Relaxed structures from a DFT study of these cases:
- the reaction Cu* + HCl(g) + pyridine(g) → CuCl(py)(g) + 0.5 H2(g) (py = pyridine) at the added Cu atom (originally bonded to 3 Cu) on Cu(111) with an adatom
- the added Cu atom (originally bonded to 3 Cu) carrying 1 Cl on Cu(111) with an adatom
- the etch reaction Cu(s) + HCl(g) + pyridine(g) → CuCl(py)(g) + 0.5 H2(g) (py = pyridine) of bulk Cu (Fm-3m)
- the added Cu atom (originally bonded to 3 Cu) carrying 1 Cl and 1 py (py = pyridine) on Cu(111) with an adatom
- the reaction CuCl(py)* → CuCl(py)(g) (py = pyridine) at the added Cu atom (originally bonded to 3 Cu) on Cu(111) with an adatom
- the reaction CuCl* + pyridine(g) → CuCl(py)* (py = pyridine) at the added Cu atom (originally bonded to 3 Cu) on Cu(111) with an adatom

They can include metastable forms and reference structures, such as a clean host or a free molecule. Learned potentials proposed many of the starting structures, and made any amorphous part.

A slab (C5ClCu76H5N), relaxed in r2SCAN+rVV10 with the first 25 atoms held:
88
Lattice="12.5875 0 0 6.2938 10.9011 0 0 0 25" pbc="T T F"
Cu 1.259 0.727 6
Cu 3.776 0.727 6
Cu 6.294 0.727 6
Cu 8.811 0.727 6
Cu 11.329 0.727 6
Cu 2.518 2.907 6
Cu 5.035 2.907 6
Cu 7.553 2.907 6
Cu 10.07 2.907 6
Cu 12.588 2.907 6
Cu 3.776 5.087 6
Cu 6.294 5.087 6
Cu 8.811 5.087 6
Cu 11.329 5.087 6
Cu 13.846 5.087 6
Cu 5.035 7.267 6
Cu 7.553 7.267 6
Cu 10.07 7.267 6
Cu 12.588 7.267 6
Cu 15.105 7.267 6
Cu 6.294 9.448 6
Cu 8.811 9.448 6
Cu 11.329 9.448 6
Cu 13.846 9.448 6
Cu 16.364 9.448 6
Cu 2.516 1.454 8.031
Cu 5.03 1.451 8.03
Cu 7.55 1.452 8.031
Cu 10.071 1.453 8.035
Cu 12.59 1.452 8.027
Cu 3.773 3.636 8.031
Cu 6.286 3.632 8.024
Cu 8.815 3.632 8.018
Cu 11.327 3.635 8.03
Cu 13.847 3.635 8.029
Cu 7.543 5.824 8.044
Cu 10.071 5.814 8.025
Cu 12.584 5.816 8.036
Cu 15.107 5.814 8.034
Cu 8.809 7.997 8.034
Cu 11.328 7.991 8.038
Cu 13.847 7.993 8.034
Cu 16.365 7.993 8.037
Cu 7.55 10.176 8.032
Cu 10.069 10.176 8.032
Cu 12.586 10.172 8.033
Cu 15.106 10.174 8.034
Cu 17.624 10.173 8.035
Cu 5.055 5.823 8.078
Cu 6.296 7.978 8.073
Cu 7.54 4.319 10.015
Cu 8.845 6.564 10.043
Cu 2.518 0.009 10.072
Cu 5.037 0 10.07
Cu 10.068 0.004 10.075
Cu 12.585 0.006 10.069
Cu 3.77 2.177 10.071
Cu 6.285 2.165 10.062
Cu 8.808 2.173 10.065
Cu 11.338 2.176 10.057
Cu 13.846 2.182 10.067
Cu 5.017 4.338 10.065
Cu 10.078 4.358 10.066
Cu 12.592 4.359 10.062
Cu 15.099 4.36 10.069
Cu 11.326 6.536 10.093
Cu 13.84 6.54 10.072
Cu 16.346 6.544 10.072
Cu 10.081 8.735 10.068
Cu 12.588 8.72 10.071
Cu 15.099 8.724 10.072
Cu 17.607 8.737 10.07
Cu 7.561 8.755 10.064
Cu 13.844 10.898 10.069
Cu 6.295 6.54 10.207
Cu 8.72 5.116 11.998
Cl 6.979 6.457 12.466
H 7.718 2.712 13.149
N 9.531 3.702 13.095
H 11.431 4.513 13.084
C 8.785 2.602 13.306
C 10.86 3.612 13.276
C 11.483 2.433 13.648
C 9.336 1.385 13.669
H 8.691 0.526 13.796
C 10.712 1.293 13.835
H 12.559 2.412 13.757
H 11.176 0.348 14.092

A slab (C5ClCu76H5N), relaxed in r2SCAN+rVV10 with the first 25 atoms held:
88
Lattice="12.5875 0 0 6.2938 10.9011 0 0 0 25" pbc="T T F"
Cu 1.259 0.727 6
Cu 3.776 0.727 6
Cu 6.294 0.727 6
Cu 8.811 0.727 6
Cu 11.329 0.727 6
Cu 2.518 2.907 6
Cu 5.035 2.907 6
Cu 7.553 2.907 6
Cu 10.07 2.907 6
Cu 12.588 2.907 6
Cu 3.776 5.087 6
Cu 6.294 5.087 6
Cu 8.811 5.087 6
Cu 11.329 5.087 6
Cu 13.846 5.087 6
Cu 5.035 7.267 6
Cu 7.553 7.267 6
Cu 10.07 7.267 6
Cu 12.588 7.267 6
Cu 15.105 7.267 6
Cu 6.294 9.448 6
Cu 8.811 9.448 6
Cu 11.329 9.448 6
Cu 13.846 9.448 6
Cu 16.364 9.448 6
Cu 2.516 1.454 8.031
Cu 5.03 1.451 8.029
Cu 7.551 1.452 8.031
Cu 10.072 1.452 8.035
Cu 12.59 1.452 8.028
Cu 3.773 3.636 8.03
Cu 6.287 3.632 8.023
Cu 8.816 3.631 8.018
Cu 11.328 3.635 8.031
Cu 13.847 3.635 8.029
Cu 7.543 5.824 8.044
Cu 10.072 5.814 8.025
Cu 12.584 5.816 8.037
Cu 15.107 5.815 8.033
Cu 8.81 7.996 8.034
Cu 11.328 7.991 8.038
Cu 13.847 7.994 8.034
Cu 16.366 7.993 8.037
Cu 7.55 10.176 8.032
Cu 10.069 10.175 8.033
Cu 12.587 10.173 8.033
Cu 15.106 10.173 8.034
Cu 17.625 10.172 8.035
Cu 5.055 5.823 8.077
Cu 6.296 7.977 8.074
Cu 7.541 4.318 10.012
Cu 8.845 6.564 10.042
Cu 2.517 0.009 10.073
Cu 10.068 0.003 10.075
Cu 12.585 0.005 10.07
Cu 3.77 2.176 10.07
Cu 6.285 2.163 10.061
Cu 8.81 2.172 10.065
Cu 11.337 2.176 10.059
Cu 13.846 2.182 10.067
Cu 5.016 4.336 10.063
Cu 10.078 4.36 10.068
Cu 12.593 4.36 10.063
Cu 15.1 4.361 10.067
Cu 11.325 6.537 10.095
Cu 13.84 6.54 10.071
Cu 16.346 6.544 10.071
Cu 10.079 8.734 10.069
Cu 12.587 8.72 10.071
Cu 15.1 8.724 10.072
Cu 17.609 8.736 10.07
Cu 7.562 8.753 10.062
Cu 11.329 10.9 10.07
Cu 13.845 10.898 10.069
Cu 6.297 6.538 10.208
Cu 8.715 5.113 11.993
Cl 6.918 6.373 12.475
N 9.53 3.717 13.112
H 11.43 4.526 13.077
H 7.715 2.733 13.192
C 8.783 2.624 13.348
C 10.859 3.629 13.29
C 9.334 1.414 13.734
C 11.482 2.457 13.683
H 12.559 2.435 13.792
H 8.688 0.558 13.884
C 10.709 1.323 13.897
H 11.172 0.385 14.175

A slab (C5ClCu76H5N), relaxed in r2SCAN+rVV10 with the first 25 atoms held:
88
Lattice="12.5875 0 0 6.2938 10.9011 0 0 0 25" pbc="T T F"
Cu 1.259 0.727 6
Cu 3.776 0.727 6
Cu 6.294 0.727 6
Cu 8.811 0.727 6
Cu 11.329 0.727 6
Cu 2.518 2.907 6
Cu 5.035 2.907 6
Cu 7.553 2.907 6
Cu 10.07 2.907 6
Cu 12.588 2.907 6
Cu 3.776 5.087 6
Cu 6.294 5.087 6
Cu 8.811 5.087 6
Cu 11.329 5.087 6
Cu 13.846 5.087 6
Cu 5.035 7.267 6
Cu 7.553 7.267 6
Cu 10.07 7.267 6
Cu 12.588 7.267 6
Cu 15.105 7.267 6
Cu 6.294 9.448 6
Cu 8.811 9.448 6
Cu 11.329 9.448 6
Cu 13.846 9.448 6
Cu 16.364 9.448 6
Cu 2.516 1.455 8.031
Cu 5.032 1.453 8.032
Cu 7.551 1.453 8.032
Cu 10.07 1.454 8.034
Cu 12.588 1.453 8.029
Cu 3.773 3.635 8.031
Cu 6.288 3.633 8.029
Cu 8.812 3.632 8.021
Cu 11.326 3.635 8.037
Cu 13.847 3.634 8.029
Cu 7.542 5.82 8.047
Cu 10.072 5.814 8.022
Cu 12.587 5.815 8.034
Cu 15.108 5.814 8.033
Cu 8.809 7.999 8.03
Cu 11.328 7.996 8.032
Cu 13.848 7.995 8.033
Cu 16.366 7.994 8.037
Cu 7.549 10.176 8.031
Cu 10.069 10.177 8.033
Cu 12.587 10.174 8.033
Cu 15.106 10.173 8.034
Cu 17.624 10.172 8.033
Cu 5.052 5.821 8.075
Cu 6.296 7.975 8.076
Cu 7.545 4.319 10.032
Cu 8.844 6.567 10.034
Cu 2.518 0.008 10.071
Cu 5.036 -0.001 10.07
Cu 10.068 0.002 10.071
Cu 12.586 0.006 10.068
Cu 3.77 2.176 10.071
Cu 6.288 2.164 10.068
Cu 8.81 2.175 10.071
Cu 11.333 2.175 10.064
Cu 13.844 2.182 10.068
Cu 5.014 4.337 10.063
Cu 10.068 4.361 10.065
Cu 12.595 4.361 10.062
Cu 15.1 4.36 10.068
Cu 11.333 6.544 10.072
Cu 13.844 6.542 10.07
Cu 16.347 6.545 10.069
Cu 10.081 8.734 10.068
Cu 12.589 8.721 10.071
Cu 15.101 8.724 10.072
Cu 17.611 8.736 10.072
Cu 7.563 8.75 10.063
Cu 13.846 10.9 10.071
Cu 6.298 6.539 10.207
Cu 8.708 5.14 12.033
Cl 6.823 6.212 12.489
H 9.251 2.461 13.041
N 10.166 4.315 13.043
H 11.253 6.071 13.078
C 10.184 2.982 13.23
C 11.303 5.002 13.25
C 11.328 2.298 13.601
C 12.486 4.388 13.624
H 11.293 1.222 13.711
C 12.505 3.01 13.795
H 13.379 4.986 13.755
H 13.422 2.499 14.058

A slab (C5ClCu76H5N), relaxed in r2SCAN+rVV10 with the first 25 atoms held:
88
Lattice="12.5875 0 0 6.2938 10.9011 0 0 0 25" pbc="T T F"
Cu 1.259 0.727 6
Cu 3.776 0.727 6
Cu 6.294 0.727 6
Cu 8.811 0.727 6
Cu 11.329 0.727 6
Cu 2.518 2.907 6
Cu 5.035 2.907 6
Cu 7.553 2.907 6
Cu 10.07 2.907 6
Cu 12.588 2.907 6
Cu 3.776 5.087 6
Cu 6.294 5.087 6
Cu 8.811 5.087 6
Cu 11.329 5.087 6
Cu 13.846 5.087 6
Cu 5.035 7.267 6
Cu 7.553 7.267 6
Cu 10.07 7.267 6
Cu 12.588 7.267 6
Cu 15.105 7.267 6
Cu 6.294 9.448 6
Cu 8.811 9.448 6
Cu 11.329 9.448 6
Cu 13.846 9.448 6
Cu 16.364 9.448 6
Cu 2.514 1.452 8.03
Cu 5.033 1.453 8.032
Cu 7.553 1.453 8.035
Cu 10.073 1.453 8.027
Cu 12.586 1.454 8.031
Cu 3.769 3.632 8.025
Cu 6.298 3.632 8.019
Cu 8.809 3.636 8.031
Cu 11.329 3.635 8.029
Cu 13.843 3.636 8.031
Cu 5.025 5.823 8.044
Cu 7.554 5.814 8.024
Cu 10.067 5.816 8.036
Cu 12.59 5.814 8.034
Cu 6.292 7.997 8.032
Cu 8.81 7.992 8.037
Cu 11.33 7.993 8.034
Cu 13.848 7.993 8.037
Cu 7.552 10.176 8.032
Cu 10.069 10.173 8.033
Cu 12.589 10.174 8.034
Cu 15.107 10.172 8.035
Cu 17.62 10.176 8.032
Cu 15.124 5.823 8.078
Cu 16.366 7.977 8.074
Cu 5.024 4.319 10.016
Cu 6.328 6.565 10.038
Cu 2.519 0 10.07
Cu 7.551 0.004 10.075
Cu 10.068 0.007 10.068
Cu 12.588 0.009 10.072
Cu 3.769 2.165 10.063
Cu 6.293 2.173 10.067
Cu 8.82 2.177 10.056
Cu 11.328 2.182 10.067
Cu 13.84 2.176 10.071
Cu 15.087 4.338 10.065
Cu 7.558 4.361 10.069
Cu 10.074 4.36 10.062
Cu 12.581 4.36 10.07
Cu 8.81 6.537 10.091
Cu 11.324 6.54 10.072
Cu 13.829 6.544 10.072
Cu 7.564 8.735 10.067
Cu 10.071 8.72 10.071
Cu 12.582 8.723 10.072
Cu 15.091 8.736 10.07
Cu 17.632 8.754 10.064
Cu 11.328 10.899 10.07
Cu 3.78 6.538 10.21
Cu 6.189 5.132 11.999
Cl 4.422 6.428 12.478
N 7.077 3.766 13.098
H 8.924 4.689 13.08
H 5.326 2.669 13.158
C 6.398 2.625 13.318
C 8.408 3.757 13.28
C 7.021 1.447 13.691
C 9.101 2.62 13.662
H 6.429 0.551 13.827
H 10.177 2.664 13.769
C 8.399 1.438 13.858
H 8.918 0.525 14.124

A molecule (C5ClCuH5N), relaxed in r2SCAN+rVV10:
13
C5ClCuH5N
Cu -1.409 1.918 1.39
Cl -2.457 3.337 2.425
N -0.464 0.635 0.458
C -0.931 0.136 -0.705
C -0.252 -0.827 -1.426
C 0.958 -1.307 -0.946
C 1.445 -0.796 0.25
C 0.713 0.166 0.92
H -1.877 0.536 -1.044
H -0.675 -1.192 -2.353
H 1.511 -2.061 -1.491
H 2.383 -1.136 0.668
H 1.056 0.59 1.854
